Relaxed point defects in HfZrO4 (P-1)

Each is one defect in a periodic cell, named by the atoms that it adds and removes. Nearby atoms may have rearranged, and its site needn't be the most stable one. Unless it was free, the lattice is the bulk crystal's, which may come from another functional.

I in place of one Zr atom (Hf12IO48Zr11, charge +3), loosely relaxed in r2SCAN:
72
Lattice="-6.0074 5.1989 -5.2187 -6.0429 -5.2098 -5.2148 -3.3508 0.0227 10.4947" pbc="T T T"
O -8.637 -0.897 -7.066
I -10.203 0.113 -6.953
Hf -7.339 -2.463 -6.258
O -9.276 1.484 -6.07
O -10.875 -0.943 -5.504
O -6.262 1.256 -5.137
O -6.279 -3.915 -5.01
O -11.546 1.477 -4.874
O -8.177 3.403 -4.529
O -8.122 -1.709 -4.442
Hf -9.78 -2.837 -4.075
Hf -9.918 2.385 -4.043
Zr -6.945 -0.203 -3.686
Zr -12.084 -0.117 -3.65
O -8.655 0.911 -3.402
O -10.493 -1.346 -2.779
O -5.379 -1.408 -2.696
O -5.144 3.962 -2.745
O -5.799 1.428 -2.512
O -10.947 1.359 -2.394
O -5.691 -4.001 -2.267
O -7.62 4.256 -1.886
O -2.553 -0.959 -1.814
O -7.652 -0.867 -1.79
O -12.777 -0.872 -1.749
Zr -9.358 0.216 -1.502
Zr -4.233 0.229 -1.511
Zr -14.48 0.217 -1.42
Hf -6.511 2.778 -1.053
Hf -6.486 -2.348 -0.961
O -8.161 1.739 -0.758
O -3.019 1.72 -0.775
O -8.168 -3.497 -0.739
O -10.023 -1.289 -0.118
O -4.92 -1.194 -0.063
O -5.337 1.403 0.146
O -10.459 1.288 0.166
O -12.34 -1.71 0.827
O -7.302 -1.637 0.828
O -7.14 3.515 0.791
Hf -8.952 -2.82 1.135
Hf -8.897 2.419 1.132
Zr -1 -0.305 1.457
Zr -11.056 -0.231 1.463
Zr -6.033 -0.174 1.568
O -2.58 0.906 1.834
O -7.806 -4.292 1.902
O -12.903 0.841 1.895
O -7.747 0.933 1.867
O -4.449 -1.341 2.547
O -9.668 -1.359 2.56
O -9.544 3.833 2.575
O -10.087 -3.874 2.839
O -10.104 1.335 2.758
O -4.885 1.344 2.778
O -6.77 -0.89 3.456
Zr -8.478 0.227 3.747
Zr -3.338 0.223 3.77
Hf -10.662 2.812 4.142
Hf -5.555 2.827 4.135
Hf -5.573 -2.366 4.19
O -7.274 -3.483 4.532
O -7.266 1.734 4.463
O -9.119 -1.284 5.163
O -3.986 -1.267 5.165
O -9.166 3.905 5.167
O -4.465 1.294 5.397
O -6.311 -1.734 6.084
Hf -8.045 -2.698 6.329
Hf -7.969 2.364 6.301
Zr -5.109 -0.205 6.802
O -6.854 0.871 7.07

I in place of one Zr atom (Hf12IO48Zr11, charge +1), loosely relaxed in r2SCAN:
72
Lattice="-6.0074 5.1989 -5.2187 -6.0429 -5.2098 -5.2148 -3.3508 0.0227 10.4947" pbc="T T T"
O -8.541 -0.818 -7.007
I -10.144 0.241 -6.845
Hf -7.369 -2.447 -6.265
Hf -7.315 2.831 -6.315
O -9.11 1.699 -6.058
O -10.95 -1.331 -5.234
O -6.306 -3.917 -5.107
O -6.261 1.278 -5.108
O -11.451 1.35 -4.997
O -8.117 -1.739 -4.399
O -8.127 3.437 -4.441
Hf -9.856 -2.802 -4.096
Hf -9.874 2.399 -4.075
Zr -12.042 -0.213 -3.664
Zr -6.943 -0.201 -3.681
O -8.67 0.886 -3.411
O -10.459 -1.35 -2.661
O -5.339 -1.318 -2.709
O -5.277 3.868 -2.725
O -5.846 -3.8 -2.523
O -5.825 1.387 -2.483
O -10.956 1.365 -2.423
O -7.641 -0.864 -1.771
O -2.516 -0.883 -1.781
O -7.622 4.319 -1.798
O -12.776 -0.877 -1.744
Zr -14.491 0.227 -1.455
Zr -9.358 0.234 -1.483
Zr -4.251 0.227 -1.495
Hf -6.48 -2.376 -1.035
Hf -6.453 2.829 -1.036
O -8.192 -3.47 -0.759
O -8.173 1.75 -0.759
O -3.062 1.767 -0.806
O -10.013 -1.272 -0.066
O -4.906 -1.27 -0.084
O -5.374 1.271 0.144
O -10.499 1.281 0.166
O -7.257 -1.698 0.838
O -7.237 3.502 0.837
O -12.347 -1.698 0.874
Hf -8.936 -2.826 1.135
Hf -8.92 2.414 1.127
Zr -11.064 -0.228 1.511
Zr -0.94 -0.236 1.516
Zr -6.042 -0.207 1.551
O -2.639 0.867 1.808
O -7.773 -4.308 1.868
O -12.893 0.887 1.923
O -7.772 0.894 1.855
O -4.461 -1.345 2.537
O -9.625 -1.353 2.564
O -9.563 3.857 2.558
O -10.087 -3.847 2.792
O -10.085 1.363 2.777
O -4.935 1.365 2.77
O -6.775 -0.881 3.477
Zr -3.345 0.232 3.741
Zr -8.474 0.249 3.763
Hf -5.593 -2.374 4.195
Hf -5.557 2.83 4.178
O -7.294 -3.481 4.533
O -7.281 1.757 4.475
O -9.148 -1.264 5.172
O -4.026 -1.266 5.152
O -9.137 3.945 5.166
O -4.473 1.296 5.386
O -6.341 -1.737 6.103
Hf -8.108 -2.722 6.345
Hf -8.019 2.4 6.359
Zr -5.145 -0.202 6.795
O -6.866 0.898 7.076

I in place of one Zr atom (Hf12IO48Zr11, charge -1), loosely relaxed in r2SCAN:
72
Lattice="-6.0074 5.1989 -5.2187 -6.0429 -5.2098 -5.2148 -3.3508 0.0227 10.4947" pbc="T T T"
O -8.383 -0.845 -7.018
Hf -7.299 -2.451 -6.275
Hf -7.285 2.883 -6.307
I -9.854 0.132 -6.139
O -9.124 1.993 -6.138
O -11.041 -1.426 -5.242
O -6.265 -3.94 -5.15
O -6.284 1.284 -5.11
O -11.417 1.327 -4.999
O -8.111 -1.755 -4.4
O -8.08 3.504 -4.413
Hf -9.828 -2.853 -4.09
Hf -9.787 2.471 -4.069
Zr -12.082 -0.233 -3.651
Zr -6.9 -0.238 -3.669
O -8.583 0.962 -3.365
O -5.448 3.691 -2.765
O -10.455 -1.348 -2.697
O -5.274 -1.334 -2.691
O -6.014 -3.73 -2.611
O -5.823 1.272 -2.456
O -10.935 1.369 -2.441
O -7.642 -0.903 -1.79
O -2.438 -0.784 -1.775
O -12.752 -0.841 -1.729
O -7.652 4.323 -1.749
Zr -9.364 0.228 -1.497
Zr -4.225 0.215 -1.487
Zr -14.494 0.254 -1.468
Hf -6.436 -2.418 -1.098
Hf -6.48 2.794 -1.102
O -8.198 -3.451 -0.776
O -8.173 1.718 -0.753
O -3.051 1.795 -0.815
O -10.038 -1.262 -0.085
O -4.893 -1.271 -0.075
O -5.358 1.249 0.142
O -10.49 1.302 0.131
O -7.229 -1.719 0.828
O -7.252 3.481 0.85
O -12.344 -1.77 0.872
Hf -8.939 -2.785 1.117
Hf -8.938 2.401 1.125
Zr -11.199 -0.17 1.503
Zr -6.049 -0.214 1.537
Zr -0.812 -0.195 1.592
O -12.851 0.888 1.66
O -7.778 -4.315 1.824
O -2.653 0.837 1.805
O -7.777 0.88 1.828
O -9.55 -1.346 2.544
O -4.453 -1.335 2.533
O -9.54 3.879 2.538
O -10.074 -3.826 2.756
O -10.075 1.396 2.772
O -4.944 1.374 2.764
O -6.745 -0.834 3.474
Zr -8.502 0.231 3.745
Zr -3.338 0.244 3.736
Hf -5.596 -2.364 4.183
Hf -5.569 2.819 4.182
O -7.337 -3.384 4.403
O -7.304 1.766 4.431
O -4.009 -1.255 5.141
O -9.08 3.968 5.149
O -9.136 -1.252 5.184
O -4.477 1.306 5.368
O -6.318 -1.713 6.085
Hf -8.044 -2.832 6.403
Hf -8.046 2.392 6.363
Zr -5.142 -0.191 6.776
O -6.871 0.89 7.062

I in place of one Zr atom (Hf12IO48Zr11, atomic moments summing to 0.8 μB), loosely relaxed in r2SCAN:
72
Lattice="-6.0074 5.1989 -5.2187 -6.0429 -5.2098 -5.2148 -3.3508 0.0227 10.4947" pbc="T T T"
O -8.453 -0.847 -7.02
I -9.995 0.196 -6.476
Hf -7.32 -2.452 -6.265
O -9.111 1.89 -6.095
O -10.988 -1.372 -5.249
O -6.27 -3.931 -5.133
O -6.268 1.284 -5.111
O -11.39 1.316 -5.023
O -8.122 -1.738 -4.412
O -8.086 3.466 -4.417
Hf -9.833 -2.835 -4.097
Hf -9.816 2.45 -4.063
Zr -12.057 -0.228 -3.658
Zr -6.908 -0.224 -3.688
O -8.649 0.889 -3.436
O -10.458 -1.355 -2.686
O -5.291 -1.328 -2.701
O -5.386 3.749 -2.74
O -5.974 -3.748 -2.581
O -5.828 1.307 -2.472
O -10.945 1.374 -2.438
O -7.638 -0.881 -1.79
O -2.463 -0.83 -1.776
O -7.638 4.328 -1.761
O -12.759 -0.86 -1.744
Zr -14.484 0.245 -1.465
Zr -9.363 0.226 -1.504
Zr -4.23 0.219 -1.493
Hf -6.46 -2.392 -1.086
Hf -6.466 2.804 -1.085
O -8.196 -3.452 -0.771
O -8.182 1.74 -0.781
O -3.047 1.778 -0.81
O -10.024 -1.261 -0.084
O -4.894 -1.275 -0.08
O -10.491 1.295 0.146
O -5.363 1.264 0.136
O -7.23 -1.718 0.828
O -7.228 3.48 0.839
O -12.351 -1.719 0.867
Hf -8.935 -2.798 1.12
Hf -8.922 2.408 1.12
Zr -11.131 -0.188 1.506
Zr -6.043 -0.211 1.54
Zr -0.854 -0.205 1.57
O -7.762 -4.303 1.841
O -2.648 0.848 1.803
O -7.773 0.88 1.827
O -12.828 0.931 1.879
O -9.595 -1.338 2.544
O -4.452 -1.334 2.539
O -9.538 3.872 2.544
O -10.065 -3.831 2.772
O -10.064 1.389 2.778
O -4.943 1.368 2.763
O -6.763 -0.867 3.466
Zr -3.34 0.241 3.737
Zr -8.484 0.237 3.753
Hf -5.589 -2.364 4.194
Hf -5.56 2.823 4.178
Hf -10.625 2.891 4.184
O -7.29 1.762 4.449
O -7.29 -3.455 4.494
O -4.01 -1.258 5.149
O -9.137 -1.26 5.176
O -9.095 3.964 5.157
O -4.473 1.306 5.377
O -6.327 -1.71 6.09
Hf -8.055 -2.807 6.403
Hf -8.033 2.399 6.367
Zr -5.138 -0.193 6.784
O -6.859 0.905 7.074

I in place of one Zr atom (Hf12IO48Zr11, charge +2, atomic moments summing to 0.9 μB), loosely relaxed in r2SCAN:
72
Lattice="-6.0074 5.1989 -5.2187 -6.0429 -5.2098 -5.2148 -3.3508 0.0227 10.4947" pbc="T T T"
O -8.57 -0.807 -6.996
I -10.187 0.229 -6.85
Hf -7.367 -2.444 -6.26
Hf -7.31 2.818 -6.33
O -9.158 1.69 -6.085
O -10.936 -1.263 -5.293
O -6.304 -3.91 -5.069
O -6.265 1.277 -5.121
O -11.431 1.319 -5.032
O -8.132 3.419 -4.456
O -8.123 -1.73 -4.404
Hf -9.838 -2.81 -4.092
Hf -9.88 2.403 -4.074
Zr -6.945 -0.194 -3.689
Zr -12.064 -0.197 -3.645
O -8.677 0.889 -3.42
O -10.474 -1.35 -2.689
O -5.36 -1.343 -2.702
O -5.226 3.913 -2.691
O -5.823 1.413 -2.498
O -5.778 -3.858 -2.45
O -10.971 1.371 -2.438
O -7.648 -0.853 -1.773
O -2.52 -0.892 -1.778
O -7.618 4.309 -1.82
O -12.779 -0.876 -1.735
Zr -9.371 0.234 -1.492
Zr -4.248 0.228 -1.501
Zr -14.492 0.227 -1.44
Hf -6.498 -2.35 -1.016
Hf -6.476 2.812 -1.046
O -8.186 -3.474 -0.754
O -8.181 1.75 -0.763
O -3.062 1.768 -0.803
O -10.015 -1.273 -0.074
O -4.911 -1.259 -0.077
O -5.367 1.302 0.142
O -10.498 1.283 0.161
O -7.248 -1.708 0.847
O -7.201 3.492 0.833
O -12.344 -1.706 0.873
Hf -8.945 -2.823 1.141
Hf -8.919 2.409 1.128
Zr -0.962 -0.253 1.498
Zr -11.074 -0.223 1.504
Zr -6.036 -0.196 1.56
O -2.62 0.883 1.812
O -7.777 -4.302 1.879
O -12.914 0.861 1.934
O -7.767 0.896 1.852
O -4.451 -1.341 2.539
O -9.648 -1.35 2.567
O -9.552 3.852 2.567
O -10.085 -3.85 2.809
O -10.089 1.362 2.764
O -4.921 1.36 2.77
O -6.775 -0.882 3.476
Zr -8.477 0.243 3.758
Zr -3.346 0.228 3.753
Hf -5.59 -2.369 4.193
Hf -5.553 2.827 4.173
O -7.288 -3.483 4.541
O -7.277 1.752 4.476
O -9.143 -1.267 5.173
O -4.015 -1.267 5.159
O -9.142 3.937 5.179
O -4.471 1.297 5.391
O -6.331 -1.74 6.107
Hf -8.088 -2.713 6.343
Hf -8.003 2.392 6.342
Zr -5.133 -0.201 6.801
O -6.868 0.887 7.075

I in place of one Zr atom (Hf12IO48Zr11, charge +3), loosely relaxed in HSE06:
72
Lattice="-6.0074 5.1989 -5.2187 -6.0429 -5.2098 -5.2148 -3.3508 0.0227 10.4947" pbc="T T T"
O -8.652 -0.899 -7.076
I -10.201 0.104 -6.975
Hf -7.344 -2.465 -6.254
O -9.297 1.45 -6.066
O -10.885 -0.913 -5.542
O -6.252 1.255 -5.132
O -6.274 -3.919 -5.01
O -11.561 1.505 -4.834
O -8.131 -1.698 -4.455
O -8.181 3.41 -4.542
Hf -9.771 -2.845 -4.066
Hf -9.917 2.383 -4.04
Zr -6.952 -0.207 -3.681
Zr -12.087 -0.112 -3.647
O -8.645 0.924 -3.389
O -10.501 -1.345 -2.784
O -5.141 3.969 -2.757
O -5.387 -1.404 -2.7
O -5.787 1.418 -2.505
O -10.934 1.355 -2.384
O -5.673 -4.012 -2.249
O -7.623 4.24 -1.903
O -2.558 -0.969 -1.827
O -12.786 -0.878 -1.763
O -7.664 -0.883 -1.807
Zr -9.351 0.22 -1.503
Zr -4.229 0.23 -1.512
Zr -14.478 0.22 -1.423
Hf -6.486 -2.346 -0.952
Hf -6.506 2.781 -1.049
O -3.013 1.707 -0.759
O -8.163 -3.506 -0.726
O -8.147 1.727 -0.744
O -10.033 -1.283 -0.119
O -4.93 -1.185 -0.065
O -10.451 1.286 0.176
O -5.329 1.411 0.154
O -12.342 -1.702 0.813
O -7.317 -1.613 0.813
O -7.14 3.529 0.778
Hf -8.949 -2.821 1.133
Hf -8.892 2.42 1.131
Zr -1.004 -0.313 1.452
Zr -11.055 -0.235 1.463
Zr -6.038 -0.174 1.572
O -2.564 0.909 1.848
O -7.803 -4.283 1.916
O -12.903 0.838 1.901
O -7.734 0.948 1.885
O -4.461 -1.342 2.545
O -9.677 -1.361 2.557
O -9.555 3.835 2.571
O -10.084 -3.88 2.844
O -10.093 1.329 2.762
O -4.867 1.34 2.781
O -6.782 -0.9 3.44
Zr -8.477 0.228 3.744
Zr -3.328 0.221 3.771
Hf -10.663 2.812 4.139
Hf -5.558 2.83 4.134
Hf -5.576 -2.364 4.191
O -7.275 -3.484 4.536
O -7.256 1.716 4.474
O -9.129 -1.289 5.162
O -3.993 -1.267 5.16
O -9.175 3.905 5.158
O -4.455 1.29 5.399
O -6.321 -1.719 6.068
Hf -8.046 -2.692 6.322
Hf -7.963 2.356 6.298
Zr -5.111 -0.205 6.805
O -6.84 0.885 7.087

I in place of one Zr atom (Hf12IO48Zr11, charge +2, atomic moments summing to 0.9 μB), loosely relaxed in HSE06:
72
Lattice="-6.0074 5.1989 -5.2187 -6.0429 -5.2098 -5.2148 -3.3508 0.0227 10.4947" pbc="T T T"
O -8.616 -0.848 -7.032
I -10.192 0.199 -6.887
Hf -7.365 -2.449 -6.255
Hf -7.321 2.813 -6.331
O -9.173 1.627 -6.083
O -10.931 -1.233 -5.323
O -6.296 -3.908 -5.058
O -6.253 1.272 -5.115
O -11.462 1.363 -4.974
O -8.153 3.433 -4.485
O -8.123 -1.713 -4.422
Hf -9.828 -2.806 -4.094
Hf -9.895 2.391 -4.07
Zr -12.063 -0.179 -3.652
Zr -6.95 -0.194 -3.68
O -8.66 0.908 -3.396
O -10.487 -1.344 -2.702
O -5.375 -1.34 -2.706
O -5.214 3.946 -2.716
O -5.805 1.421 -2.492
O -5.739 -3.871 -2.417
O -10.951 1.366 -2.417
O -12.79 -0.884 -1.753
O -7.659 -0.867 -1.785
O -2.539 -0.914 -1.803
O -7.627 4.287 -1.849
Zr -9.361 0.235 -1.491
Zr -4.244 0.23 -1.503
Zr -14.486 0.226 -1.44
Hf -6.494 -2.354 -0.996
Hf -6.478 2.815 -1.039
O -3.043 1.737 -0.781
O -8.18 -3.493 -0.735
O -8.169 1.738 -0.743
O -10.025 -1.271 -0.08
O -4.923 -1.243 -0.077
O -10.483 1.283 0.172
O -5.357 1.317 0.152
O -12.346 -1.694 0.849
O -7.269 -1.675 0.833
O -7.199 3.507 0.819
Hf -8.944 -2.826 1.139
Hf -8.911 2.412 1.129
Zr -0.979 -0.262 1.489
Zr -11.069 -0.228 1.501
Zr -6.038 -0.192 1.566
O -2.602 0.904 1.83
O -7.774 -4.29 1.898
O -12.908 0.854 1.935
O -7.754 0.915 1.877
O -4.466 -1.338 2.535
O -9.665 -1.353 2.566
O -9.568 3.85 2.565
O -10.075 -3.86 2.817
O -10.08 1.349 2.774
O -4.903 1.356 2.777
O -6.783 -0.889 3.463
Zr -3.343 0.23 3.749
Zr -8.474 0.245 3.76
Hf -5.589 -2.367 4.195
Hf -5.555 2.833 4.167
O -7.285 -3.49 4.548
O -7.269 1.739 4.488
O -9.142 -1.271 5.171
O -4.02 -1.263 5.155
O -9.161 3.935 5.17
O -4.462 1.294 5.396
O -6.336 -1.725 6.09
Hf -8.083 -2.706 6.34
Hf -7.994 2.391 6.337
Zr -5.133 -0.201 6.805
O -6.854 0.898 7.09

I in place of one Zr atom (Hf12IO48Zr11, charge +1), loosely relaxed in HSE06:
72
Lattice="-6.0074 5.1989 -5.2187 -6.0429 -5.2098 -5.2148 -3.3508 0.0227 10.4947" pbc="T T T"
O -8.567 -0.821 -7.018
I -10.133 0.25 -6.865
Hf -7.37 -2.453 -6.261
Hf -7.313 2.834 -6.318
O -9.116 1.674 -6.07
O -10.968 -1.351 -5.213
O -6.301 -3.913 -5.106
O -6.252 1.281 -5.102
O -11.453 1.36 -4.976
O -8.134 3.443 -4.46
O -8.121 -1.728 -4.415
Hf -9.857 -2.797 -4.095
Hf -9.879 2.4 -4.073
Zr -12.038 -0.216 -3.661
Zr -6.946 -0.198 -3.676
O -8.663 0.899 -3.404
O -10.466 -1.348 -2.656
O -5.349 -1.311 -2.716
O -5.282 3.879 -2.734
O -5.814 -3.795 -2.521
O -5.812 1.388 -2.477
O -10.942 1.364 -2.415
O -12.785 -0.892 -1.755
O -7.649 -0.876 -1.786
O -2.526 -0.897 -1.796
O -7.629 4.307 -1.813
Zr -14.486 0.227 -1.462
Zr -9.352 0.236 -1.487
Zr -4.251 0.226 -1.5
Hf -6.478 -2.381 -1.033
Hf -6.446 2.833 -1.03
O -3.056 1.755 -0.793
O -8.185 -3.484 -0.747
O -8.166 1.739 -0.745
O -10.019 -1.271 -0.067
O -4.913 -1.271 -0.09
O -10.491 1.278 0.173
O -5.364 1.262 0.15
O -7.265 -1.687 0.824
O -7.254 3.522 0.822
O -12.347 -1.685 0.865
Hf -8.932 -2.833 1.133
Hf -8.918 2.414 1.123
Zr -11.054 -0.232 1.509
Zr -0.941 -0.237 1.52
Zr -6.045 -0.209 1.554
O -2.626 0.878 1.821
O -7.762 -4.295 1.882
O -12.893 0.886 1.942
O -7.762 0.907 1.869
O -4.475 -1.344 2.531
O -9.638 -1.355 2.563
O -9.573 3.858 2.554
O -10.076 -3.851 2.796
O -10.076 1.358 2.781
O -4.926 1.363 2.775
O -6.788 -0.894 3.467
Zr -3.345 0.23 3.734
Zr -8.472 0.255 3.761
Hf -5.597 -2.374 4.197
Hf -5.556 2.832 4.18
O -7.288 -3.494 4.548
O -7.274 1.749 4.49
O -4.038 -1.267 5.146
O -9.155 -1.265 5.167
O -9.145 3.948 5.158
O -4.464 1.294 5.39
O -6.35 -1.728 6.092
Hf -8.116 -2.712 6.337
Hf -8.018 2.404 6.363
Zr -5.147 -0.203 6.798
O -6.856 0.911 7.088

I in place of one Zr atom (Hf12IO48Zr11, atomic moments summing to 0.8 μB), loosely relaxed in HSE06:
72
Lattice="-6.0074 5.1989 -5.2187 -6.0429 -5.2098 -5.2148 -3.3508 0.0227 10.4947" pbc="T T T"
O -8.476 -0.839 -7.014
I -9.987 0.199 -6.475
Hf -7.318 -2.455 -6.258
O -9.091 1.848 -6.086
O -10.991 -1.377 -5.251
O -6.263 -3.929 -5.134
O -6.257 1.285 -5.103
O -11.376 1.316 -5.019
O -8.126 -1.729 -4.423
O -8.095 3.474 -4.438
Hf -9.834 -2.833 -4.098
Hf -9.818 2.452 -4.059
Zr -12.057 -0.228 -3.657
Zr -6.908 -0.226 -3.683
O -8.64 0.9 -3.426
O -5.415 3.742 -2.753
O -10.468 -1.35 -2.688
O -5.298 -1.325 -2.703
O -5.975 -3.747 -2.588
O -5.818 1.299 -2.466
O -10.932 1.373 -2.433
O -12.769 -0.873 -1.76
O -7.647 -0.895 -1.805
O -2.475 -0.85 -1.793
O -7.653 4.318 -1.775
Zr -14.478 0.248 -1.471
Zr -9.359 0.227 -1.508
Zr -4.229 0.216 -1.497
Hf -6.46 -2.398 -1.089
Hf -6.465 2.806 -1.087
O -8.191 -3.465 -0.756
O -8.175 1.728 -0.77
O -3.038 1.764 -0.798
O -10.035 -1.257 -0.087
O -4.898 -1.281 -0.086
O -5.352 1.257 0.141
O -10.482 1.296 0.152
O -7.238 -1.704 0.814
O -7.236 3.497 0.821
O -12.356 -1.704 0.859
Hf -8.934 -2.796 1.12
Hf -8.917 2.41 1.116
Zr -11.136 -0.18 1.508
Zr -6.045 -0.212 1.542
Zr -0.861 -0.204 1.574
O -7.761 0.894 1.841
O -2.644 0.858 1.816
O -7.749 -4.287 1.854
O -12.817 0.943 1.898
O -9.616 -1.334 2.544
O -4.464 -1.332 2.534
O -9.546 3.877 2.538
O -10.053 -3.833 2.776
O -10.05 1.389 2.782
O -4.935 1.368 2.768
O -6.775 -0.88 3.453
Zr -8.481 0.24 3.75
Zr -3.341 0.243 3.734
Hf -5.593 -2.363 4.197
Hf -5.563 2.826 4.18
Hf -10.616 2.896 4.181
O -7.282 -3.469 4.509
O -7.282 1.75 4.464
O -4.021 -1.256 5.143
O -9.101 3.967 5.148
O -9.143 -1.26 5.173
O -4.467 1.307 5.382
O -6.333 -1.696 6.076
Hf -8.052 -2.81 6.406
Hf -8.032 2.399 6.369
Zr -5.141 -0.193 6.786
O -6.848 0.917 7.089

I in place of one Zr atom (Hf12IO48Zr11, charge -1), loosely relaxed in HSE06:
72
Lattice="-6.0074 5.1989 -5.2187 -6.0429 -5.2098 -5.2148 -3.3508 0.0227 10.4947" pbc="T T T"
O -8.397 -0.837 -7.013
Hf -7.301 -2.448 -6.272
Hf -7.281 2.886 -6.307
I -9.847 0.131 -6.126
O -9.106 1.964 -6.126
O -6.259 -3.939 -5.151
O -11.047 -1.431 -5.242
O -6.272 1.283 -5.105
O -11.402 1.324 -4.995
O -8.111 -1.754 -4.406
O -8.086 3.511 -4.427
Hf -9.829 -2.852 -4.091
Hf -9.787 2.472 -4.066
Zr -6.901 -0.239 -3.665
Zr -12.083 -0.235 -3.647
O -8.58 0.963 -3.362
O -5.47 3.686 -2.774
O -10.466 -1.346 -2.699
O -5.283 -1.331 -2.693
O -6.012 -3.73 -2.616
O -5.815 1.267 -2.452
O -10.925 1.369 -2.436
O -7.649 -0.911 -1.801
O -2.45 -0.8 -1.789
O -7.662 4.317 -1.76
O -12.761 -0.851 -1.74
Zr -9.362 0.229 -1.502
Zr -4.225 0.213 -1.492
Zr -14.49 0.257 -1.473
Hf -6.438 -2.421 -1.101
Hf -6.483 2.794 -1.102
O -8.193 -3.461 -0.764
O -3.045 1.784 -0.805
O -8.17 1.71 -0.744
O -10.046 -1.259 -0.088
O -4.898 -1.277 -0.082
O -5.349 1.241 0.146
O -10.482 1.301 0.135
O -7.233 -1.711 0.818
O -7.258 3.494 0.837
O -12.347 -1.76 0.865
Hf -8.939 -2.783 1.117
Hf -8.935 2.402 1.122
Zr -11.199 -0.166 1.509
Zr -6.052 -0.216 1.539
Zr -0.82 -0.192 1.594
O -12.839 0.9 1.663
O -7.77 -4.306 1.834
O -2.65 0.846 1.817
O -7.767 0.89 1.837
O -9.561 -1.343 2.544
O -4.462 -1.334 2.528
O -9.55 3.883 2.534
O -10.064 -3.828 2.76
O -10.06 1.397 2.775
O -4.936 1.373 2.767
O -6.752 -0.842 3.462
Zr -8.499 0.232 3.74
Zr -3.338 0.246 3.734
Hf -5.597 -2.363 4.186
Hf -5.57 2.821 4.184
O -7.332 -3.39 4.411
O -7.299 1.758 4.442
O -4.018 -1.251 5.137
O -9.087 3.971 5.143
O -9.144 -1.249 5.178
O -4.47 1.307 5.373
O -6.322 -1.703 6.074
Hf -8.043 -2.832 6.4
Hf -8.044 2.392 6.363
Zr -5.144 -0.19 6.779
O -6.863 0.899 7.073
